Relaxed structures: Pm-3m SrMg(110) on P2/c ZnWO4(110)

3 cells of SrMg(110) on 2 of ZnWO4(110), with [1-11] along [1-10]; the film is strained by +1.6% and −4.1% in the plane and +0.5% along its normal. The learned potential PET-MAD placed the film on the substrate, for up to three pairs of terminations. DFT then relaxed up to 6 Å on each side of the interface, with the rest of the substrate held and the rest of the film rigid, and the same atoms of each slab alone.

The interface (12 Mg, 80 O, 12 Sr, 20 W and 20 Zn atoms), relaxed in r2SCAN+rVV10:
144
Lattice="-0.0391 7.3543 0 -9.8166 0 0 0 0 43.2" pbc="T T F"
O -9.085 0.321 7.125
O -4.176 0.321 7.125
O -6.92 6.488 8.355
O -2.012 6.488 8.355
W -8.402 0.09 8.655
W -3.494 0.09 8.655
O -7.724 1.824 9.007
O -2.816 1.824 9.007
O -9.292 5.501 9.042
O -4.384 5.501 9.042
Zn -8.389 3.778 9.235
Zn -3.481 3.778 9.235
O -5.066 0.366 9.839
O -0.158 0.366 9.839
O -6.588 4.178 9.844
O -1.679 4.178 9.844
W -5.995 5.893 10.127
W -1.087 5.893 10.127
Zn -6.116 2.008 10.213
Zn -1.208 2.008 10.213
O -7.509 6.775 10.745
O -2.6 6.775 10.745
O -9.284 3.026 10.862
O -4.375 3.026 10.862
O -5.266 5.697 11.771
O -0.357 5.697 11.771
O -6.985 1.99 11.988
O -2.077 1.99 11.988
Zn -8.522 6.643 12.446
Zn -3.614 6.643 12.446
W -8.535 2.971 12.505
W -3.626 2.971 12.505
O -9.439 1.061 12.747
O -4.531 1.061 12.747
O -7.772 4.571 12.694
O -2.864 4.571 12.694
O -5.175 3.277 13.545
O -0.266 3.277 13.545
O -6.857 7.103 13.578
O -1.949 7.103 13.578
W -6.077 1.366 13.799
W -1.168 1.366 13.799
Zn -6.096 5.064 13.782
Zn -1.188 5.064 13.782
O -7.629 2.349 14.305
O -2.72 2.349 14.305
O -9.311 6.029 14.457
O -4.403 6.029 14.457
O -5.335 1.265 15.429
O -0.427 1.265 15.429
O -7.018 4.945 15.581
O -2.11 4.945 15.581
Zn -8.55 2.23 16.104
Zn -3.642 2.23 16.104
W -8.57 5.928 16.087
W -3.662 5.928 16.087
O -7.79 0.191 16.308
O -2.881 0.191 16.308
O -9.472 4.017 16.341
O -4.564 4.017 16.341
O -6.857 2.702 17.183
O -1.949 2.702 17.183
O -5.214 6.23 17.15
O -0.305 6.23 17.15
Zn -6.096 0.663 17.388
Zn -1.188 0.663 17.388
W -6.116 4.32 17.405
W -1.208 4.32 17.405
O -7.668 5.303 17.91
O -2.759 5.303 17.91
O -9.311 1.629 18.063
O -4.403 1.629 18.063
O -5.375 4.219 19.034
O -0.466 4.219 19.034
O -7.018 0.544 19.187
O -2.11 0.544 19.187
W -8.57 1.528 19.692
W -3.662 1.528 19.692
Zn -8.589 5.184 19.709
Zn -3.681 5.184 19.709
O -7.829 3.145 19.914
O -2.92 3.145 19.914
O -9.511 6.971 19.947
O -4.603 6.971 19.947
O -5.201 1.817 20.776
O -0.295 1.828 20.767
O -6.918 5.643 20.811
O -2.018 5.646 20.799
Zn -1.23 3.622 20.94
Zn -6.131 3.601 20.973
W -6.145 7.25 21.007
W -1.247 7.252 21.008
O -7.642 0.921 21.486
O -2.753 0.904 21.505
O -9.379 4.609 21.711
O -4.503 4.556 21.754
O -0.546 7.167 22.65
O -5.502 7.162 22.695
O -7.068 3.485 22.828
O -2.154 3.525 22.752
Zn -8.61 0.684 23.12
Zn -3.716 0.684 23.199
W -8.617 4.457 23.314
W -3.785 4.436 23.398
O -9.506 2.487 23.473
O -4.666 2.448 23.56
O -7.956 6.115 23.657
O -3.108 6.105 23.659
O -2.186 1.235 24.429
W -1.298 2.813 24.391
O -0.243 4.679 24.549
O -7.29 1.233 24.564
W -6.234 2.751 24.567
O -5.256 4.66 24.559
Zn -6.243 6.621 24.774
Zn -1.642 6.443 25.035
O -2.757 3.83 25.117
O -7.641 3.852 25.312
O -0.581 2.57 26.143
O -5.395 2.3 26.216
Sr -8.972 0.635 26.475
Mg -9.315 4.267 26.498
Sr -2.907 2.204 27.018
Sr -5.777 4.612 27.111
Mg -5.695 0.587 27.266
Mg -2.252 6.129 27.636
Mg -7.963 6.151 29.385
Mg -1.016 0.685 30.041
Sr -7.502 2.198 30.211
Mg -4.155 3.136 30.153
Sr -0.966 4.395 30.286
Sr -4.377 6.852 30.313
Sr -2.623 2.02 33.135
Sr -5.909 4.471 33.135
Sr -9.194 6.923 33.135
Mg -5.883 0.799 33.242
Mg -9.168 3.251 33.242
Mg -2.637 5.702 33.242
Mg -0.985 0.79 35.952
Mg -4.271 3.242 35.952
Mg -7.556 5.693 35.952
Sr -7.537 2.016 36.159
Sr -1.006 4.467 36.159
Sr -4.291 6.919 36.159

The strained slab of Pm-3m SrMg(110) alone (12 Mg and 12 Sr atoms), relaxed in r2SCAN+rVV10:
24
Lattice="-0.0391 7.3543 0 -9.8166 0 0 0 0 22.4" pbc="T T F"
Sr -2.674 2.032 6.699
Sr -5.959 4.484 6.699
Sr -9.244 6.935 6.699
Mg -5.939 0.806 6.987
Mg -9.224 3.258 6.987
Mg -2.692 5.709 6.987
Mg -1.022 0.813 9.599
Mg -4.307 3.265 9.599
Mg -7.593 5.716 9.599
Sr -7.575 2.036 9.81
Sr -1.044 4.487 9.81
Sr -4.329 6.939 9.81
Sr -2.67 2.035 12.676
Sr -5.955 4.486 12.676
Sr -9.24 6.938 12.676
Mg -5.929 0.814 12.783
Mg -9.214 3.266 12.783
Mg -2.683 5.717 12.783
Mg -1.032 0.805 15.494
Mg -4.317 3.257 15.494
Mg -7.602 5.708 15.494
Sr -7.583 2.031 15.7
Sr -1.052 4.482 15.7
Sr -4.337 6.934 15.7

The interface (12 Mg, 80 O, 12 Sr, 20 W and 20 Zn atoms), relaxed in r2SCAN+rVV10:
144
Lattice="-0.0391 7.3543 0 -9.8166 0 0 0 0 43.2" pbc="T T F"
O -6.193 1.726 7.01
O -1.285 1.726 7.01
O -5.586 4.654 7.242
O -0.678 4.654 7.242
W -6.214 3.131 8.013
W -1.306 3.131 8.013
Zn -5.754 6.286 8.109
Zn -0.846 6.286 8.109
O -7.893 3.531 8.409
O -2.985 3.531 8.409
O -9.196 0.104 8.521
O -4.288 0.104 8.521
O -5.377 2.743 9.582
O -0.469 2.743 9.582
O -6.985 6.388 9.623
O -2.077 6.388 9.623
W -8.498 0.027 10.149
W -3.589 0.027 10.149
Zn -8.591 3.642 10.227
Zn -3.683 3.642 10.227
O -7.76 1.621 10.41
O -2.852 1.621 10.41
O -9.487 5.458 10.378
O -4.578 5.458 10.378
O -5.144 0.314 11.219
O -0.236 0.314 11.219
O -6.857 4.178 11.278
O -1.949 4.178 11.278
Zn -6.064 2.11 11.449
Zn -1.155 2.11 11.449
W -6.091 5.77 11.506
W -1.183 5.77 11.506
O -7.644 6.737 11.979
O -2.736 6.737 11.979
O -9.28 3.071 12.157
O -4.372 3.071 12.157
O -5.335 5.665 13.12
O -0.427 5.665 13.12
O -6.979 1.991 13.272
O -2.071 1.991 13.272
W -8.531 2.974 13.778
W -3.623 2.974 13.778
Zn -8.55 6.631 13.794
Zn -3.642 6.631 13.794
O -9.433 1.063 14.032
O -4.525 1.063 14.032
O -7.79 4.592 13.999
O -2.881 4.592 13.999
O -5.175 3.277 14.841
O -0.266 3.277 14.841
O -6.857 7.103 14.874
O -1.949 7.103 14.874
W -6.077 1.366 15.095
W -1.168 1.366 15.095
Zn -6.096 5.064 15.078
Zn -1.188 5.064 15.078
O -7.629 2.349 15.601
O -2.72 2.349 15.601
O -9.311 6.029 15.753
O -4.403 6.029 15.753
O -5.335 1.265 16.725
O -0.427 1.265 16.725
O -7.018 4.945 16.877
O -2.11 4.945 16.877
Zn -8.55 2.23 17.4
Zn -3.642 2.23 17.4
W -8.57 5.928 17.383
W -3.662 5.928 17.383
O -7.79 0.191 17.604
O -2.881 0.191 17.604
O -9.472 4.017 17.637
O -4.564 4.017 17.637
O -5.214 6.23 18.446
O -0.305 6.23 18.446
O -6.857 2.702 18.479
O -1.949 2.702 18.479
Zn -6.096 0.663 18.684
Zn -1.188 0.663 18.684
W -6.116 4.32 18.701
W -1.208 4.32 18.701
O -7.668 5.303 19.206
O -2.759 5.303 19.206
O -9.311 1.629 19.359
O -4.403 1.629 19.359
O -5.386 4.247 20.335
O -0.472 4.224 20.325
O -2.108 0.498 20.468
O -6.98 0.571 20.544
W -8.534 1.526 20.974
W -3.636 1.481 20.97
Zn -8.586 5.214 20.969
Zn -3.677 5.207 21.014
O -7.854 3.177 21.085
O -2.886 3.084 21.175
O -9.463 6.981 21.23
O -4.585 6.993 21.357
O -0.249 1.823 22.106
O -5.134 1.859 22.126
O -1.979 5.644 22.066
Zn -6.107 3.579 22.177
Zn -1.207 3.624 22.223
W -1.217 7.252 22.289
O -7 5.813 22.354
W -6.05 0.052 22.506
O -4.386 4.546 22.839
O -2.603 0.94 22.903
O -7.605 1.065 22.934
O -9.284 4.555 22.939
O -0.494 7.032 23.924
O -2.188 3.587 24.021
W -7.778 4.53 23.976
O -5.397 7.283 24.11
W -4.012 4.09 24.543
Zn -8.602 0.712 24.758
Zn -1.665 1.798 24.786
O -5.867 4.364 24.908
O -7.867 6.065 25.039
O -8.391 3.318 25.14
Sr -0.678 5.081 25.396
O -4.129 2.579 25.65
O -3.246 5.211 25.797
Sr -3.996 0.126 26.122
Sr -6.617 2.769 26.638
Mg -7.501 6.526 26.928
Mg -0.346 1.447 27.096
Mg -3.169 3.54 27.32
Mg -8.973 4.313 29.005
Mg -1.907 6.32 29.421
Mg -4.951 1.276 29.522
Sr -5.36 5.053 29.885
Sr -8.391 0.397 29.962
Sr -1.874 2.622 30.157
Sr -3.544 0.207 32.812
Sr -6.829 2.658 32.812
Sr -0.298 5.11 32.812
Mg -0.272 1.438 32.919
Mg -3.557 3.889 32.919
Mg -6.843 6.341 32.919
Mg -5.191 1.429 35.629
Mg -8.476 3.88 35.629
Mg -1.945 6.332 35.629
Sr -8.457 0.203 35.836
Sr -1.926 2.654 35.836
Sr -5.211 5.106 35.836
